Relaxed point defects in Sr4Li4AsSb3 (P63/mmc)

Each is one defect in a periodic cell, named by the atoms that it adds and removes. Nearby atoms may have rearranged, and its site needn't be the most stable one. Unless it was free, the lattice is the bulk crystal's, which may come from another functional.

One Sb vacancy (As6Li24Sb17Sr24, charge -1), relaxed in r2SCAN:
71
Lattice="9.4352 0 -8.4479 -4.7176 8.1711 -8.4479 4.7176 8.1711 8.4479" pbc="T T T"
Sr 0.045 8.179 -12.668
Sr 4.702 8.209 -12.636
Li 4.717 11.014 -10.731
Sb 4.716 5.452 -10.578
Li 7.176 6.747 -10.607
Li 2.247 6.763 -10.509
Sb 2.354 9.539 -10.498
Sb 7.073 9.526 -10.525
Sr 7.031 4.069 -8.476
Sr 4.732 8.186 -8.453
Sr 2.394 12.258 -8.458
Sr 2.37 4.081 -8.447
Sr -0.054 8.199 -8.438
Sr 7.065 12.231 -8.434
As 4.759 2.726 -6.354
Li 9.438 5.116 -6.357
Li 2.249 9.594 -6.403
Li 7.215 9.56 -6.354
As 9.444 10.904 -6.364
Li 4.734 13.64 -6.379
Li 7.08 1.501 -6.311
Li 4.712 5.328 -6.295
Li -0.022 5.477 -6.281
Sb 7.113 6.737 -6.35
Sb 2.364 6.815 -6.336
Sb -2.4 6.865 -6.328
Li -2.397 9.694 -6.333
As -0.047 10.896 -6.348
Sb 4.724 10.892 -6.319
Li 9.442 13.501 -6.309
Sb 7.105 15.026 -6.339
Sr -0.03 8.247 -4.25
Sr -2.315 4.071 -4.213
Sr 2.296 4.083 -4.209
Sr 7.059 4.098 -4.161
Sr 9.442 8.073 -4.229
Sr 4.726 8.179 -4.235
Sr 2.37 12.248 -4.215
Sr -2.332 12.265 -4.174
Sr 7.055 12.276 -4.22
Sb 2.352 1.357 -2.177
As -0.006 5.457 -2.214
Li 2.248 6.767 -2.203
Li 9.432 10.884 -2.204
Li 2.466 14.926 -2.182
Li 4.71 2.715 -2.126
Sb 4.717 5.459 -2.128
As 9.432 5.453 -2.06
Sb 2.363 9.535 -2.107
Sb 7.074 9.531 -2.127
Sb 11.79 9.527 -2.139
Li 4.713 11.012 -2.079
Sb 0.002 13.622 -2.101
As 4.715 13.618 -2.11
Li 7.185 6.765 -2.045
Li 11.678 6.752 -2.021
Li 0.006 10.882 -2.006
Li -0.004 2.853 -1.889
Sr 2.397 4.095 -0.062
Sr 0.004 0.024 -0.039
Sr 0.006 8.065 -0.015
Sr 4.712 8.166 -0.005
Sr 9.447 8.233 0.021
Sr 2.355 12.275 0.014
Li 4.726 5.326 2.114
Sb 2.332 6.737 2.103
Sb 7.076 6.814 2.118
Li 2.228 9.574 2.098
Sb 4.715 10.89 2.07
Li 7.194 9.601 2.182
Sr 4.699 8.186 4.221

One interstitial As atom (As7Li24Sb18Sr24, charge +1), relaxed in r2SCAN:
73
Lattice="9.4352 0 -8.4479 -4.7176 8.1711 -8.4479 4.7176 8.1711 8.4479" pbc="T T T"
Sr 4.871 8.078 -12.725
Li 2.276 6.703 -10.869
Li 4.737 10.971 -10.869
Sb 2.435 9.452 -10.78
Sb 4.691 5.426 -10.46
Sb 7.071 9.531 -10.476
Li 7.158 6.731 -10.237
Sr 9.289 0.11 -8.452
Sr 2.526 12.005 -8.463
Sr 6.968 12.283 -8.52
Sr 7.03 3.914 -8.402
Sr 0.277 8.067 -8.439
Sr 4.63 8.202 -8.448
Li -2.259 9.715 -6.733
Li 9.446 13.511 -6.713
Sb -2.323 6.838 -6.56
Li 7.199 9.586 -6.556
Li 4.722 5.302 -6.541
Sb 7.092 6.787 -6.464
As 9.454 10.892 -6.361
As 4.737 2.678 -6.321
Li 4.735 13.59 -6.334
Sb 7.089 14.951 -6.272
Sb 9.412 2.741 -6.239
Sb 2.412 6.774 -6.157
Sb 4.763 10.863 -6.229
Li 0.014 5.417 -5.963
Li 9.399 5.465 -6.019
Li 6.985 1.388 -5.883
As 0.182 10.826 -5.927
Li 2.402 9.519 -5.673
Sr 2.537 3.931 -4.289
Sr 7.225 12.176 -4.304
Sr 11.617 12.376 -4.258
Sr 7.027 4.18 -4.184
Sr -0.214 8.138 -4.2
Sr 4.918 8.113 -4.212
Sr 9.29 8.157 -4.153
Sr -2.287 12.237 -4.242
Sr 4.582 16.256 -4.213
Sr 2.398 12.476 -4.138
Li -0.076 2.838 -2.643
Li 2.217 6.761 -2.642
As -0.118 5.474 -2.458
Li 4.736 11.017 -2.357
Li 11.665 6.744 -2.26
Sb 2.366 9.539 -2.295
As 9.412 5.418 -2.156
Sb 11.768 9.523 -2.249
Li 0.01 10.917 -2.151
Li 4.833 2.601 -2.14
As 4.712 13.634 -2.108
Sb 2.338 1.391 -2.015
Sb 7.052 9.51 -1.989
Li 9.398 10.88 -2.013
Sb -0.007 13.641 -2
Sb 4.659 5.385 -1.93
Li 7.174 6.71 -1.579
Li 2.453 14.946 -1.562
Sr 1.649 4.465 -0.199
Sr 4.557 8.249 0
Sr 0.113 8.303 0.026
Sr 2.453 12.119 0.03
Sr 6.92 12.334 -0.023
Sr 9.576 8.206 0.052
As 4.175 3.007 0.204
Li 4.616 5.273 1.684
Li 7.169 9.553 1.846
Sb 7.059 6.748 1.931
Sb 2.317 6.814 2.179
Sb 4.723 10.845 2.248
Li 2.251 9.581 2.51
Sr 4.786 8.013 4.188

One interstitial As atom (As7Li24Sb18Sr24, charge -3), relaxed in r2SCAN:
73
Lattice="9.4352 0 -8.4479 -4.7176 8.1711 -8.4479 4.7176 8.1711 8.4479" pbc="T T T"
Sr 4.879 8.192 -12.721
Sr 6.994 12.31 -12.495
Li 2.278 6.734 -10.851
Sb 2.406 9.495 -10.886
Sb 4.702 5.436 -10.595
Li 4.702 10.976 -10.572
Li 7.121 6.733 -10.349
Sb 7.005 9.49 -10.285
Sr 0.031 8.071 -8.688
Sr 2.386 4.122 -8.464
Sr 4.529 8.185 -8.452
Sr 7.054 4.013 -8.444
Sr 7.042 12.27 -8.429
As -0.003 10.882 -7.939
Li 7.116 9.571 -6.605
Li 9.436 13.538 -6.484
As 4.707 2.713 -6.447
Sb 9.495 2.737 -6.361
Li 9.438 5.433 -6.38
Li -0.01 5.454 -6.375
Sb -2.316 6.85 -6.373
Sb 7.056 6.805 -6.382
Li -1.776 9.865 -6.37
Li 1.754 9.864 -6.355
Sb 4.633 10.907 -6.374
Sb 2.294 6.847 -6.345
As 9.424 10.885 -6.287
Li 4.695 13.604 -6.328
Sb 7.072 14.974 -6.335
Li 7.014 1.4 -6.158
Li 4.698 5.37 -6.204
As -0.018 10.885 -4.784
Sr 2.357 4.068 -4.315
Sr 7.089 4.086 -4.303
Sr 9.439 8.199 -4.29
Sr 4.625 8.288 -4.287
Sr 7.068 12.17 -4.283
Sr 11.75 12.279 -4.27
Sr -0.059 8.074 -4.044
Sr 2.431 12.262 -4.045
Sb 2.28 1.322 -2.395
Sb 4.71 5.511 -2.426
Li -0.04 2.802 -2.311
Li 7.152 6.782 -2.302
Li 2.264 6.749 -2.182
Sb 11.775 9.528 -2.152
Li -0.021 10.888 -2.25
As -0.053 5.416 -2.138
As 9.423 5.489 -2.143
Sb 7.07 9.527 -2.124
Li 9.421 10.886 -2.135
As 4.741 13.586 -2.146
Li 2.421 14.923 -2.122
Li 4.712 2.719 -2.026
Li 11.693 6.785 -2.016
Sb 2.409 9.489 -1.879
Li 4.727 10.972 -1.934
Sb -0.019 13.685 -1.868
Sr 2.261 4.099 -0.234
Sr 7.131 4.151 -0.23
Sr 0.071 0.106 0.007
Sr 4.748 8.01 -0.002
Sr 0.024 8.153 0.022
Sr 9.408 8.177 -0.005
Sr 2.325 12.253 0.034
Li 2.285 9.552 1.965
Li 4.708 4.755 2.085
Sb 2.363 6.731 2.103
Sb 7.049 6.732 2.085
Li 7.135 9.552 2.147
Sb 4.709 10.878 2.075
Sr 9.382 8.177 4.139
Sr 4.668 8.029 4.162

One interstitial As atom (As7Li24Sb18Sr24, charge -2, atomic moments summing to 0.4 μB), relaxed in r2SCAN:
73
Lattice="9.4352 0 -8.4479 -4.7176 8.1711 -8.4479 4.7176 8.1711 8.4479" pbc="T T T"
Sr 4.833 8.198 -12.716
Li 2.27 6.736 -10.828
Sb 2.392 9.503 -10.807
Sb 4.703 5.438 -10.602
Li 4.705 10.979 -10.548
Li 7.128 6.736 -10.393
Sb 7.024 9.502 -10.35
Sr 0.027 8.047 -8.647
Sr 2.386 4.124 -8.467
Sr 4.569 8.171 -8.455
Sr 7.047 4.027 -8.448
Sr 7.077 12.273 -8.441
As -0.01 10.888 -7.727
Li 7.128 9.576 -6.573
As 4.708 2.714 -6.437
Sb 9.479 2.731 -6.365
Li -0.012 5.44 -6.374
Li 9.426 5.44 -6.367
Sb -2.332 6.841 -6.371
Sb 7.057 6.806 -6.377
Li -1.94 9.771 -6.384
Li 1.916 9.774 -6.353
Sb 4.649 10.901 -6.385
Li 9.432 13.526 -6.39
Sb 2.305 6.84 -6.338
As 9.424 10.885 -6.298
Li 4.707 13.611 -6.337
Sb 7.072 14.975 -6.327
Li 7.001 1.404 -6.231
Li 4.7 5.362 -6.225
As -0.015 10.884 -5.001
Sr 2.366 4.044 -4.301
Sr 7.073 4.068 -4.288
Sr 9.429 8.205 -4.284
Sr 4.65 8.266 -4.279
Sr 7.058 12.174 -4.272
Sr 11.767 12.267 -4.258
Sr 11.686 4.137 -4.088
Sr -0.055 8.048 -4.083
Sr 2.461 12.28 -4.081
Sb 4.709 5.487 -2.367
Sb 2.296 1.33 -2.315
Li -0.035 2.805 -2.256
Li 7.153 6.774 -2.278
Li -0.017 10.887 -2.321
Li 2.265 6.749 -2.209
As -0.045 5.421 -2.139
As 9.423 5.477 -2.141
Li 11.691 6.778 -2.082
Sb 7.069 9.525 -2.113
Sb 11.778 9.526 -2.149
Li 9.421 10.886 -2.13
As 4.735 13.591 -2.139
Li 2.427 14.922 -2.122
Li 4.706 2.717 -1.956
Sb -0.017 13.668 -1.955
Sb 2.391 9.5 -1.944
Li 4.721 10.978 -1.93
Sr 2.241 4.125 -0.198
Sr 7.148 4.158 -0.194
Sr 0.043 0.065 0.001
Sr 4.726 8.04 -0.011
Sr 0.026 8.168 0.003
Sr 9.423 8.163 -0.02
Sr 2.295 12.244 0.023
Li 2.277 9.558 2.011
Li 4.708 4.942 2.092
Sb 2.361 6.745 2.103
Sb 7.051 6.747 2.077
Li 7.144 9.559 2.072
Sb 4.708 10.876 2.064
Sr 9.384 8.206 4.149
Sr 4.69 8.073 4.166

One interstitial Sb atom (As6Li24Sb19Sr24, charge +1, atomic moments summing to 0.9 μB), loosely relaxed in r2SCAN:
73
Lattice="9.4352 0 -8.4479 -4.7176 8.1711 -8.4479 4.7176 8.1711 8.4479" pbc="T T T"
Sr 4.773 8.16 -12.704
Li 2.268 6.717 -10.868
Sb 2.345 9.512 -10.652
Sb 4.696 5.437 -10.594
Li 4.706 10.966 -10.596
Sb 7.038 9.509 -10.487
Li 7.11 6.728 -10.434
Sr 0.049 7.811 -8.623
Sr 2.384 4.124 -8.468
Sr 4.614 8.15 -8.455
Sr 7.104 12.268 -8.465
Sr 7.037 4.059 -8.446
Sb -0.048 10.926 -7.566
Li 7.144 9.58 -6.537
As 4.71 2.715 -6.402
Sb -2.356 6.804 -6.392
Sb 7.046 6.819 -6.361
Sb 4.689 10.907 -6.399
As 9.422 10.888 -6.355
Li 9.424 13.511 -6.353
Li 6.982 1.404 -6.338
Sb 9.436 2.735 -6.341
Li -0.018 5.38 -6.297
Li 4.703 5.355 -6.288
Sb 2.321 6.806 -6.285
Li -2.226 9.612 -6.337
Li 2.17 9.624 -6.254
Li 4.755 13.633 -6.28
Sb 7.085 14.98 -6.311
Li 9.38 5.476 -6.244
As 0.028 10.859 -5.073
Sr 4.667 0.084 -4.298
Sr 2.399 3.989 -4.311
Sr 7.016 4.042 -4.29
Sr 4.722 8.247 -4.266
Sr 9.421 8.267 -4.287
Sr 7.096 12.152 -4.263
Sr 11.733 12.234 -4.262
Sr 11.598 4.174 -4.126
Sr -0.089 7.925 -4.116
Sr 2.596 12.332 -4.102
Li -0.014 10.878 -2.35
Li -0.052 2.818 -2.264
Li 2.276 6.754 -2.341
Li 7.169 6.782 -2.336
As -0.069 5.428 -2.185
Sb 4.71 5.452 -2.24
As 9.442 5.476 -2.174
Li 11.696 6.791 -2.165
As 4.738 13.577 -2.156
Sb 2.334 1.363 -2.131
Sb 2.373 9.505 -2.071
Sb 7.074 9.516 -2.083
Sb 11.783 9.533 -2.133
Li 9.423 10.887 -2.056
Sb -0.01 13.642 -2.101
Li 2.425 14.93 -2.133
Li 4.708 2.727 -2.002
Li 4.735 10.963 -1.909
Sr 2.02 4.294 -0.191
Sr 7.34 4.287 -0.19
Sr -0.006 0.033 -0.009
Sr 4.711 8.055 -0.015
Sr 9.45 8.142 -0.037
Sr 0.011 8.183 -0.018
Sr 2.277 12.219 0.004
Li 7.156 9.565 1.924
Li 2.269 9.57 2.028
Sb 2.343 6.784 2.12
Sb 7.076 6.778 2.112
Sb 4.709 10.858 2.055
Li 4.715 5.249 2.25
Sr 4.703 8.163 4.176

One interstitial Sb atom (As6Li24Sb19Sr24, charge -1), loosely relaxed in r2SCAN:
73
Lattice="9.4352 0 -8.4479 -4.7176 8.1711 -8.4479 4.7176 8.1711 8.4479" pbc="T T T"
Sr 4.781 8.162 -12.716
Li 2.27 6.721 -10.816
Sb 2.376 9.501 -10.75
Sb 4.694 5.433 -10.585
Li 4.706 10.962 -10.622
Li 7.11 6.733 -10.449
Sb 7.024 9.498 -10.399
Sr 0.021 7.888 -8.64
Sr 2.384 4.104 -8.452
Sr 4.585 8.17 -8.457
Sr 7.064 12.264 -8.463
Sr 7.051 4.056 -8.448
Sb -0.021 10.903 -7.579
Li 7.137 9.576 -6.558
Li 9.425 13.521 -6.484
As 4.708 2.715 -6.424
Sb -2.346 6.818 -6.364
Sb 7.052 6.814 -6.352
Sb 4.675 10.903 -6.37
Li 6.991 1.399 -6.301
Sb 9.452 2.734 -6.342
Li -0.015 5.406 -6.3
Li 9.4 5.462 -6.274
Sb 2.314 6.82 -6.32
Li -2.098 9.686 -6.289
Li 2.063 9.684 -6.273
As 9.424 10.887 -6.334
Li 4.734 13.622 -6.273
Sb 7.075 14.973 -6.345
Li 4.704 5.361 -6.236
As -0.002 10.872 -5.005
Sr 2.384 4.036 -4.301
Sr 7.037 4.037 -4.293
Sr 4.677 8.252 -4.269
Sr 9.45 8.254 -4.295
Sr 7.101 12.172 -4.28
Sr 11.711 12.236 -4.281
Sr 11.656 4.176 -4.108
Sr -0.062 7.991 -4.1
Sr 2.517 12.295 -4.093
Li 7.168 6.778 -2.375
Sb 2.306 1.345 -2.298
Li -0.049 2.816 -2.321
Sb 4.715 5.471 -2.322
Li -0.016 10.885 -2.308
As -0.065 5.431 -2.168
As 9.441 5.482 -2.169
Li 2.274 6.756 -2.239
As 4.736 13.574 -2.161
Li 2.414 14.932 -2.191
Li 11.696 6.792 -2.067
Sb 7.076 9.523 -2.112
Sb 11.78 9.535 -2.122
Li 9.422 10.886 -2.069
Li 4.704 2.717 -2.01
Sb 2.388 9.501 -1.958
Li 4.734 10.965 -1.951
Sb -0.015 13.667 -1.976
Sr 2.085 4.207 -0.198
Sr 7.29 4.246 -0.2
Sr 0.049 0.074 -0.01
Sr 4.746 8.037 -0.015
Sr -0.001 8.157 -0.011
Sr 9.413 8.156 -0.017
Sr 2.322 12.253 -0.002
Li 2.278 9.564 1.918
Sb 2.351 6.769 2.099
Sb 7.066 6.764 2.11
Li 7.147 9.561 2.098
Sb 4.707 10.868 2.071
Li 4.715 5.122 2.188
Sr 4.674 8.112 4.173
Sr 9.408 8.223 4.153

One interstitial Sb atom (As6Li24Sb19Sr24, charge -3), relaxed in r2SCAN:
73
Lattice="9.4352 0 -8.4479 -4.7176 8.1711 -8.4479 4.7176 8.1711 8.4479" pbc="T T T"
Sr 4.843 8.169 -12.732
Sr 7.007 12.322 -12.494
Sb 2.398 9.487 -10.868
Li 2.276 6.727 -10.847
Sb 4.692 5.434 -10.576
Li 4.703 10.963 -10.639
Li 7.105 6.737 -10.415
Sb 6.996 9.487 -10.3
Sr 0.019 7.953 -8.679
Sr 7.074 4.043 -8.445
Sr 2.364 4.115 -8.447
Sr 4.527 8.191 -8.447
Sr 7.026 12.266 -8.44
Sb -0.01 10.884 -7.861
Li 7.13 9.571 -6.61
Li 9.431 13.537 -6.57
As 4.706 2.713 -6.459
Sb -2.328 6.835 -6.353
Sb 7.06 6.809 -6.365
Sb 4.655 10.908 -6.359
Sb 9.479 2.744 -6.339
Li -0.015 5.442 -6.271
Li 9.433 5.443 -6.288
Sb 2.297 6.836 -6.327
Li -1.913 9.803 -6.285
Li 1.88 9.796 -6.267
As 9.426 10.887 -6.304
Li 4.705 13.606 -6.284
Sb 7.072 14.975 -6.346
Li 7.006 1.4 -6.213
Li 4.701 5.373 -6.209
As -0.021 10.897 -4.767
Sr 2.384 4.051 -4.322
Sr 7.061 4.061 -4.315
Sr 9.454 8.236 -4.294
Sr 4.649 8.282 -4.285
Sr 7.098 12.168 -4.288
Sr 11.697 12.257 -4.285
Sr -0.069 8.088 -4.051
Sr 2.441 12.26 -4.045
Sb 2.28 1.324 -2.404
Li -0.047 2.806 -2.386
Sb 4.716 5.502 -2.424
Li 7.16 6.781 -2.37
Li 2.271 6.755 -2.255
As -0.071 5.427 -2.175
As 9.441 5.496 -2.168
Li -0.017 10.89 -2.216
As 4.744 13.568 -2.163
Li 2.413 14.927 -2.179
Li 4.709 2.712 -2.092
Sb 7.075 9.524 -2.114
Sb 11.776 9.537 -2.133
Li 9.419 10.888 -2.058
Li 11.704 6.795 -1.999
Li 4.732 10.958 -1.963
Sb 2.41 9.485 -1.871
Sb -0.012 13.688 -1.856
Sr 2.156 4.158 -0.245
Sr 7.232 4.209 -0.241
Sr 0.096 0.129 0.002
Sr 4.752 7.99 -0.008
Sr 0.015 8.123 0.006
Sr 9.4 8.16 -0.005
Sr 2.358 12.265 0.023
Li 2.282 9.553 1.903
Sb 2.355 6.745 2.108
Sb 7.058 6.739 2.101
Sb 4.705 10.871 2.093
Li 4.712 4.903 2.166
Li 7.134 9.547 2.163
Sr 9.398 8.186 4.137
Sr 4.654 8.043 4.162

One interstitial Sb atom (As6Li24Sb19Sr24, charge +2, atomic moments summing to 0.4 μB), loosely relaxed in r2SCAN:
73
Lattice="9.4352 0 -8.4479 -4.7176 8.1711 -8.4479 4.7176 8.1711 8.4479" pbc="T T T"
Sr 4.812 8.256 -12.698
Li 2.282 6.665 -10.927
Sb 4.716 5.428 -10.656
Li 7.161 6.723 -10.597
Sb 7.023 9.517 -10.457
Sb 2.271 9.504 -10.393
Li 4.7 10.98 -9.955
Sr -0.01 7.283 -8.584
Sr 4.697 7.975 -8.392
Sb -0.008 10.444 -8.428
Sr 7.183 12.356 -8.418
Sr 9.409 16.19 -8.429
Sr 2.572 4.076 -8.327
Sr 6.9 4.155 -8.328
Li 2.161 9.545 -6.613
Li -2.207 9.555 -6.612
Li 7.152 9.592 -6.636
Sb 4.662 10.911 -6.593
Li 6.978 1.416 -6.481
Sb 9.461 2.734 -6.507
Li 9.419 5.492 -6.365
Sb -2.383 6.753 -6.296
As 9.416 10.9 -6.329
Sb 2.326 6.774 -6.232
Sb 7.071 6.839 -6.246
Sb 7.102 14.995 -6.221
As 4.727 2.738 -6.125
Li -0.039 5.378 -6.056
Li 4.729 13.623 -6.131
Li 9.428 13.484 -5.965
As -0.056 10.952 -5.782
Li 4.724 5.371 -5.678
Sr 4.741 0.05 -4.28
Sr 9.434 8.322 -4.308
Sr 4.702 8.404 -4.273
Sr 2.186 4.029 -4.198
Sr 7.288 4.051 -4.217
Sr -0.074 8.156 -4.208
Sr 2.502 12.125 -4.222
Sr 7.019 12.089 -4.248
Sr 11.552 4.037 -4.146
Li 4.729 2.885 -2.692
Li 2.271 6.827 -2.489
Li 7.175 6.836 -2.524
Li 2.421 14.868 -2.543
Sb 4.724 5.572 -2.402
Li -0.049 10.891 -2.365
As 4.723 13.527 -2.426
Li 11.654 6.765 -2.28
Sb -0.037 13.632 -2.277
As -0.002 5.454 -2.159
As 9.414 5.458 -2.11
Sb 2.341 9.55 -2.05
Li 9.44 10.882 -2.128
Sb 7.088 9.546 -2.021
Sb 11.795 9.531 -1.994
Sb 2.435 1.345 -1.947
Li 4.726 11.032 -1.745
Li -0.039 2.857 -1.621
Sr 2.304 4.482 -0.121
Sr 7.118 4.503 -0.105
Sr 0.01 8.139 -0.056
Sr 9.416 8.043 -0.029
Sr 4.719 8.088 -0.029
Sr 2.125 12.241 0.023
Li 2.248 9.602 1.918
Li 7.182 9.583 2.04
Sb 4.707 10.896 1.983
Sb 2.343 6.847 2.186
Sb 7.041 6.848 2.268
Li 4.683 5.388 2.616
Sr 4.608 8.301 4.203
Sr 2.413 12.154 4.289

One interstitial Sb atom (As6Li24Sb19Sr24, charge -2, atomic moments summing to 0.4 μB), relaxed in r2SCAN:
73
Lattice="9.4352 0 -8.4479 -4.7176 8.1711 -8.4479 4.7176 8.1711 8.4479" pbc="T T T"
Sr 4.805 8.172 -12.726
Li 2.269 6.725 -10.829
Sb 2.39 9.494 -10.803
Sb 4.693 5.435 -10.583
Li 4.705 10.966 -10.627
Li 7.109 6.736 -10.447
Sb 7.009 9.492 -10.354
Sr 0.016 7.932 -8.661
Sr 2.369 4.115 -8.451
Sr 7.052 12.267 -8.451
Sr 7.065 4.058 -8.446
Sr 4.561 8.182 -8.446
Sb -0.009 10.893 -7.697
Li 7.132 9.575 -6.575
Li 9.428 13.527 -6.49
As 4.708 2.714 -6.447
Sb -2.34 6.827 -6.352
Sb 7.056 6.81 -6.353
Sb 4.665 10.905 -6.365
Li 6.998 1.4 -6.287
Sb 9.464 2.736 -6.346
Li -0.015 5.428 -6.295
Li 9.418 5.45 -6.276
Sb 2.306 6.831 -6.325
Li -2.022 9.73 -6.29
Li 1.993 9.728 -6.273
As 9.424 10.888 -6.318
Li 4.719 13.613 -6.272
Sb 7.073 14.973 -6.344
Li 4.7 5.365 -6.231
As -0.011 10.884 -4.896
Sr 2.378 4.044 -4.311
Sr 7.042 4.041 -4.308
Sr 9.454 8.246 -4.296
Sr 4.661 8.265 -4.28
Sr 7.093 12.169 -4.28
Sr 11.716 12.242 -4.282
Sr 11.696 4.156 -4.083
Sr -0.06 8.044 -4.08
Sr 2.471 12.27 -4.075
Sb 4.713 5.486 -2.373
Li 7.162 6.776 -2.378
Sb 2.295 1.338 -2.338
Li -0.046 2.811 -2.325
Li -0.016 10.884 -2.267
As -0.064 5.428 -2.166
As 9.439 5.486 -2.168
Li 2.272 6.756 -2.236
As 4.736 13.572 -2.163
Li 2.415 14.93 -2.201
Li 11.7 6.79 -2.056
Sb 7.075 9.521 -2.111
Sb 11.778 9.536 -2.119
Li 9.42 10.887 -2.057
Li 4.706 2.716 -2.029
Li 4.731 10.963 -1.954
Sb 2.399 9.492 -1.916
Sb -0.013 13.675 -1.927
Sr 2.134 4.178 -0.213
Sr 7.249 4.219 -0.214
Sr 0.071 0.087 -0.003
Sr 4.747 8.016 -0.009
Sr 0.003 8.139 -0.001
Sr 9.407 8.146 -0.017
Sr 2.334 12.266 0.011
Li 2.279 9.56 1.903
Sb 2.354 6.758 2.104
Sb 7.065 6.753 2.109
Li 7.144 9.557 2.113
Sb 4.707 10.872 2.076
Li 4.716 5.036 2.176
Sr 9.406 8.219 4.141
Sr 4.667 8.088 4.162

One interstitial Sr atom (As6Li24Sb18Sr25, charge +2), relaxed in r2SCAN:
73
Lattice="9.4352 0 -8.4479 -4.7176 8.1711 -8.4479 4.7176 8.1711 8.4479" pbc="T T T"
Sr 4.767 8.13 -12.662
Li 2.302 6.686 -10.655
Li 4.768 10.968 -10.666
Sb 2.341 9.52 -10.588
Sb 4.701 5.423 -10.491
Li 7.146 6.734 -10.541
Sb 7.06 9.513 -10.512
Sr 0.006 7.573 -8.469
Sr 9.4 0.021 -8.419
Sr 7.003 4.061 -8.357
Sr 4.707 8.139 -8.412
Sr 9.406 8.205 -8.422
Sr 7.106 12.237 -8.42
Sr 2.377 4.026 -8.343
Li -2.255 9.604 -6.436
Li 2.236 9.59 -6.433
Li 7.174 9.583 -6.365
Li 9.421 13.497 -6.397
Sb 9.422 2.735 -6.277
Sb -2.39 6.794 -6.323
Sb 2.344 6.793 -6.266
Sb 7.061 6.822 -6.286
Sb 4.728 10.879 -6.322
As 9.425 10.887 -6.318
Sb 7.084 14.969 -6.286
Li 6.966 1.418 -6.087
As 4.706 2.716 -6.136
Li 4.712 5.325 -6.105
Li 9.42 5.508 -6.084
As -0.005 10.883 -6.086
Li 4.771 13.585 -6.099
Li -0.069 5.406 -6.007
Sr 2.188 4.165 -4.189
Sr 7.243 4.196 -4.18
Sr -0.052 8.238 -4.21
Sr 4.708 8.239 -4.212
Sr 9.452 8.252 -4.209
Sr 2.312 12.195 -4.208
Sr 7.134 12.184 -4.212
Sr 11.664 12.221 -4.219
Sr -2.298 12.254 -4.213
Sr 4.712 16.109 -4.171
Li 4.719 2.7 -3.53
Li -0.099 2.808 -2.297
Sb 2.339 1.358 -2.15
As -0.068 5.468 -2.232
As 9.473 5.47 -2.196
Li 2.238 6.816 -2.247
Li 7.186 6.823 -2.21
As 4.709 13.551 -2.178
Li 2.386 14.875 -2.178
Sb 4.712 5.442 -2.138
Li 11.681 6.758 -2.059
Sb 2.356 9.528 -2.058
Sb 11.761 9.53 -2.056
Li -0.012 10.891 -2.098
Li 9.415 10.886 -2.067
Li 4.715 10.99 -2.084
Sb 7.074 9.537 -2.049
Sb -0.021 13.622 -2.048
Sr 4.702 2.709 -0.586
Sr 1.814 4.37 -0.068
Sr 7.569 4.363 -0.043
Sr 4.73 8.177 0.032
Sr 2.338 12.217 0.035
Sr 9.444 8.232 0.101
Li 4.712 5.299 1.99
Sb 2.344 6.812 2.106
Li 2.248 9.581 2.073
Sb 7.08 6.794 2.16
Sb 4.688 10.868 2.185
Li 7.168 9.577 2.362
Sr 4.643 8.105 4.235

One interstitial Sr atom (As6Li24Sb18Sr25, charge +1, atomic moments summing to 0.3 μB), relaxed in r2SCAN:
73
Lattice="9.4352 0 -8.4479 -4.7176 8.1711 -8.4479 4.7176 8.1711 8.4479" pbc="T T T"
Sr 4.767 8.132 -12.677
Sb 2.347 9.521 -10.788
Li 2.301 6.694 -10.676
Li 4.768 10.966 -10.688
Sb 4.696 5.428 -10.491
Li 7.138 6.739 -10.524
Sb 7.055 9.512 -10.495
Sr 0.056 7.624 -8.452
Sr 2.843 12.464 -8.488
Sr 9.404 0.028 -8.415
Sr 2.366 4.049 -8.351
Sr 4.61 8.192 -8.422
Sr 9.404 8.181 -8.426
Sr 7.089 12.239 -8.424
Sr 7.012 4.063 -8.346
Li 2.175 9.623 -6.526
Li -2.262 9.612 -6.414
Li 7.171 9.581 -6.374
Li 9.423 13.498 -6.407
Sb 9.426 2.739 -6.299
Sb -2.379 6.8 -6.335
Sb 7.051 6.825 -6.289
Sb 4.733 10.878 -6.294
As 9.427 10.885 -6.321
Sb 7.084 14.961 -6.308
As 4.692 2.721 -6.151
Sb 2.342 6.791 -6.226
Li 4.707 5.324 -6.101
Li 9.421 5.501 -6.112
Li 4.767 13.584 -6.129
Li 6.96 1.417 -5.981
Li -0.058 5.41 -6.05
As -0.054 10.909 -6.016
Sr 2.185 4.159 -4.183
Sr 7.246 4.188 -4.185
Sr -0.049 8.243 -4.21
Sr 4.702 8.23 -4.202
Sr 9.449 8.24 -4.212
Sr 2.308 12.186 -4.212
Sr 7.132 12.19 -4.211
Sr 11.669 12.234 -4.218
Sr -2.315 12.264 -4.203
Sr 4.717 16.11 -4.181
Li 4.725 2.699 -3.533
Li -0.094 2.807 -2.267
As -0.066 5.464 -2.21
As 9.474 5.463 -2.178
Li 2.244 6.813 -2.248
Li 7.19 6.809 -2.194
As 4.722 13.555 -2.154
Li 2.403 14.877 -2.163
Sb 2.36 1.365 -2.142
Sb 4.714 5.415 -2.121
Li 11.678 6.754 -2.052
Sb 7.079 9.535 -2.05
Sb 11.763 9.528 -2.064
Li -0.017 10.889 -2.099
Li 9.418 10.887 -2.057
Li 4.718 10.994 -2.091
Sb 2.356 9.531 -2.039
Sb -0.015 13.624 -2.039
Sr 4.77 2.676 -0.551
Sr 1.865 4.352 -0.071
Sr 4.732 8.163 0.027
Sr 2.354 12.237 0.03
Sr 9.444 8.214 0.107
Li 4.703 5.299 2.011
Sb 2.346 6.819 2.116
Li 2.25 9.583 2.066
Sb 7.076 6.781 2.16
Sb 4.689 10.865 2.189
Li 7.171 9.574 2.351
Sr 4.655 8.103 4.244
